Relaxed structures from a DFT study of a free-standing (111) film of 2 cation layers cut from polar orthorhombic (Pca21) Hf0.5Zr0.5O2; polar axis c, Hf and Zr in alternate planes, in-plane lattice relaxed, with areas as cut, bare, faces named by its polarization as cut

They can include metastable forms, forms that only their symmetry keeps from distorting, and reference structures, such as a clean host or a free molecule. Many lattices were held, and may come from another functional. Learned potentials proposed many of the starting structures, and made any amorphous part.

A film (4 Hf, 16 O and 4 Zr atoms), relaxed in r2SCAN+rVV10 with the lattice free:
24
Lattice="6.73 0.0198 0 3.3544 5.8419 0 0 0 19.1" pbc="T T F"
O 3.217 2.323 7.01
O 4.96 5.37 7.008
O 8.154 5.403 7.015
O 6.542 2.43 7.212
Zr 3.191 4.361 7.586
Zr 1.51 1.443 8.049
Hf 4.878 1.45 8.068
Hf 6.556 4.368 8.07
O 6.56 0.313 8.774
O 4.735 3.479 8.775
O 8.38 3.492 8.753
O 3.202 0.465 8.906
O 1.417 1.503 10.227
O 4.966 1.499 10.232
O 6.564 4.261 10.238
O 3.177 4.356 10.556
Zr 3.198 0.471 11.124
Hf 6.562 0.483 11.119
Zr 4.862 3.398 11.138
Hf 8.233 3.397 11.15
O 3.174 2.32 12.023
O 4.938 5.401 12.008
O 8.159 5.394 12.017
O 6.57 2.412 12.092
